Relaxed structures from a DFT study of an O vacancy near the interface of Al2O3 on Al0.25Ga0.75N(0001)

They can include metastable forms and reference structures, such as a clean host or a free molecule. Learned potentials proposed many of the starting structures, and made any amorphous part.

A reaction's end (Al71Ga56H6N75O78, charge +2), relaxed in HSE06:
286
Lattice="11.4785 0 0 -0.4415 11.47 0 -0.3357 -0.4538 23.5157" pbc="T T T"
N 3.488 0.886 0.024
N 5.573 3.181 0.054
N 2.525 4.004 0.133
N 10.945 4.796 0.136
N 7.835 5.495 0.081
N 0.801 10.089 0.073
N 0.354 1.681 0.214
N 8.718 2.398 0.168
N 4.706 6.293 0.218
N 6.912 8.591 0.199
N 6.531 0.16 0.333
N 1.729 7.082 0.296
N 10.033 7.845 0.342
N 3.939 9.327 0.267
N 9.112 10.92 0.346
Al 5.171 1.457 0.737
Ga 2.179 2.18 0.731
Ga 7.344 3.719 0.7
Ga 10.472 3.002 0.763
Ga 4.316 4.465 0.779
Ga 1.217 5.256 0.819
Ga 9.562 6 0.823
Ga 6.533 6.763 0.795
Ga 2.561 10.625 0.772
Ga 10.955 11.338 0.821
Al 8.278 0.716 0.896
Al 3.48 7.572 0.865
Ga 0.35 8.352 0.864
Ga 8.658 9.093 0.914
Al 5.659 9.833 0.876
N 5.166 1.386 2.683
N 2.148 2.163 2.708
N 10.51 2.963 2.716
N 7.392 3.722 2.704
N 4.31 4.487 2.742
N 2.546 10.662 2.734
N 8.235 0.675 2.776
N 1.233 5.298 2.771
N 9.603 6.009 2.781
N 6.515 6.794 2.755
N 3.394 7.555 2.754
N 0.385 8.302 2.807
N 8.714 9.084 2.833
N 5.654 9.882 2.764
N 10.943 11.363 2.765
Al 6.496 0.174 3.346
Al 3.437 0.925 3.341
Ga 5.632 3.184 3.32
Ga 2.541 3.969 3.345
Ga 0.36 1.691 3.356
Ga 8.731 2.468 3.355
Ga 10.944 4.739 3.381
Ga 7.823 5.497 3.368
Ga 4.748 6.278 3.364
Al 1.674 7.039 3.381
Ga 10.061 7.803 3.389
Ga 6.946 8.571 3.419
Ga 3.863 9.362 3.357
Ga 0.804 10.11 3.404
Ga 9.158 10.882 3.401
N 6.517 0.161 5.256
N 3.402 0.886 5.264
N 0.309 1.71 5.319
N 8.781 2.461 5.32
N 5.64 3.196 5.285
N 2.537 3.964 5.302
N 10.926 4.695 5.346
N 7.806 5.533 5.337
N 4.793 6.303 5.337
N 1.66 7.026 5.285
N 3.841 9.379 5.317
N 10.03 7.831 5.35
N 6.984 8.549 5.384
N 0.824 10.116 5.355
N 9.168 10.824 5.363
Ga 8.281 0.667 5.923
Ga 5.172 1.412 5.9
Ga 2.093 2.179 5.938
Al 10.502 2.946 5.941
Ga 7.41 3.71 5.901
Ga 4.313 4.484 5.876
Ga 1.221 5.242 5.944
Ga 9.61 6.014 5.908
Al 6.528 6.795 5.925
Ga 3.421 7.577 5.909
Ga 0.345 8.319 5.933
Al 8.729 9.074 5.94
Ga 5.631 9.856 5.924
Al 2.549 10.623 5.927
Ga 11.387 -0.091 5.957
N 4.264 4.464 7.826
N 2.569 10.593 7.835
N -0.058 -0.064 7.923
N 8.28 0.686 7.892
N 5.161 1.42 7.862
N 2.058 2.211 7.923
N 10.499 2.894 7.861
N 7.434 3.668 7.864
N 1.254 5.215 7.933
N 9.632 5.996 7.861
N 6.533 6.791 7.852
N 3.426 7.616 7.875
N 0.347 8.303 7.892
N 8.742 9.082 7.863
N 5.594 9.855 7.899
Al 8.754 2.426 8.448
Ga 5.624 3.21 8.425
Ga 7.871 5.47 8.408
Ga 4.718 6.264 8.36
Ga 6.502 0.18 8.515
Ga 3.393 0.91 8.505
Al 0.333 1.679 8.528
Al 2.565 3.949 8.471
Ga 10.919 4.7 8.495
Ga 1.675 7.04 8.5
Ga 10.065 7.776 8.491
Ga 6.961 8.617 8.451
Al 3.855 9.37 8.474
Ga 0.808 10.084 8.525
Ga 9.198 10.884 8.491
N 8.782 2.447 10.337
N 4.739 6.24 10.303
N 5.603 3.245 10.371
N 2.645 3.964 10.389
N 7.837 5.483 10.382
N 3.859 9.406 10.383
N 9.214 10.872 10.444
N 6.464 0.176 10.492
N 3.365 0.881 10.482
N 0.304 1.678 10.484
N 10.878 4.692 10.487
N 1.707 7.018 10.492
N 10.07 7.74 10.452
N 6.93 8.632 10.526
N 0.845 10.032 10.499
Ga 6.5 6.782 10.656
Ga 7.403 3.663 10.898
Ga 1.241 5.19 10.898
Ga 3.502 7.595 10.944
Ga 5.117 1.492 11.027
Al 10.459 2.919 11.035
Al 4.37 4.519 10.969
Ga 8.795 9.101 10.989
Ga 8.288 0.674 11.06
Ga 2.08 2.217 11.063
Ga 9.546 6 11.13
Ga 0.355 8.246 11.135
Al 5.565 9.906 11.056
Al 2.543 10.597 11.106
Ga -0.049 -0.169 11.153
H 8.339 0.728 12.601
O 7.342 3.376 12.746
O 4.744 4.75 12.734
O 1.185 5.008 12.732
H 7.002 6.269 12.669
H 6.267 6.496 12.67
O 4.063 7.472 12.729
O 9.22 9.038 12.805
O 5.283 9.929 12.807
O 4.734 2.013 12.859
O 10.402 2.971 12.86
O 2.578 10.788 12.896
O 1.869 2.433 12.99
O 8.874 6.186 13.002
O -0.189 10.824 12.977
O 0.269 7.899 13.059
Al 5.703 3.364 13.626
Al 8.763 2.819 13.735
Al 0.496 3.584 13.666
Al 8.522 7.77 13.704
Al 4.009 6.018 13.782
Al 0.825 6.376 13.81
Al 5.133 8.441 13.854
Al 10.75 9.33 13.922
Al 4.086 10.868 13.9
Al 3.319 2.218 13.986
Al 1.622 -0.235 14.176
O -0.412 5.307 14.531
O 7.035 8.48 14.523
O 8.708 1.263 14.63
O 2.445 6.237 14.618
O 4.149 3.586 14.839
O 5.16 6.844 14.829
O 5.579 0.429 14.858
O 3.164 0.683 14.938
Al 9.296 5.646 14.859
O 9.681 7.557 15.028
O 4.165 9.413 14.969
O 0.475 0.826 15.087
O 6.682 2.899 15.083
O 9.003 3.911 15.051
O 0.763 9.703 15.102
O 9.507 10.199 15.088
Al 10.202 0.463 15.269
O 0.87 3.374 15.395
Al 7.08 1.096 15.456
O 7.503 5.807 15.527
Al 8.019 9.561 15.786
Al 6.539 7.216 15.986
Al 7.476 4.1 16.209
Al -0.114 4.741 16.308
Al 4.584 0.792 16.405
Al 2.347 6.388 16.404
O 7.259 10.98 16.392
Al 0.567 1.958 16.579
Al 4.336 3.886 16.598
O 0.699 6.216 16.721
O 2.494 8.131 16.73
Al 4 9.078 16.68
O 10.329 1.303 16.78
O 9.735 5.669 16.79
Al 0.97 9.14 16.764
Al 9.672 7.458 16.939
O 7.971 8.155 16.857
O 6.217 1.358 17.065
O 3.832 2.279 17.13
O 5.918 4.423 17.237
O 5.316 7.939 17.182
O 3.244 5.144 17.259
O 10.785 8.814 17.288
O 3.975 10.724 17.35
O -0.188 3.433 17.547
O 8.489 3.695 17.671
Al 7.196 0.266 17.946
O 1.531 1.345 18.004
Al 9.622 2.39 17.96
O 1.548 9.827 18.346
O 8.516 1.097 18.641
Al 9.069 5.232 18.567
Al 3.264 2.25 18.823
O 9.709 7.103 18.816
Al 5.076 7.587 18.931
Al 10.294 9.26 18.972
Al 1.532 -0.064 19.114
Al 5.877 4.55 19.076
O 5.92 10.712 19.11
O 2.104 3.615 19.201
O 3.742 8.751 19.182
O 8.682 10.016 19.194
O -0.629 10.957 19.191
Al 0.278 3.393 19.347
Al 2.914 5.241 19.257
O 4.636 5.929 19.279
O 1.66 6.575 19.307
Al 4.103 10.6 19.265
O 3.395 0.543 19.493
O 10.563 2.087 19.484
O 4.775 3.198 19.533
O 10.64 4.861 19.474
Al 1.934 8.38 19.503
Al 9.856 0.419 19.59
O 7.521 5.119 19.576
Al -0.208 6.586 19.698
Al 7.12 9.607 19.75
O 6.492 8.021 19.799
O 0.102 8.432 19.937
O 1.583 -0.346 21.025
O 6.706 2.015 21.228
O 0.543 3.56 21.22
O 3.03 5.062 21.174
O 3.974 10.522 21.192
O 9.281 0.53 21.301
O 2.047 8.588 21.319
O 3.394 2.217 21.44
Al 5.215 2.86 21.436
O 5.777 4.69 21.416
O 8.929 3.772 21.486
Al 7.579 5.046 21.528
O 10.79 6.292 21.454
O 7.242 9.667 21.511
Al 3.173 0.385 21.565
O 8.005 6.844 21.611
O 4.809 7.565 21.589
O 10.022 9.2 21.629
Al 0.473 9.522 21.641
Al 10.582 4.47 21.745
Al 8.318 2.045 21.791
Al 2.233 3.572 21.768
Al 6.614 7.99 21.771
Al 4.455 5.82 21.869
Al 3.655 8.92 21.924
Al 9.612 7.465 22.033
Al 8.748 10.397 22.045
H 0.01 1.202 22.71
H 6.228 -0.316 22.825
H 1.367 6.65 22.793
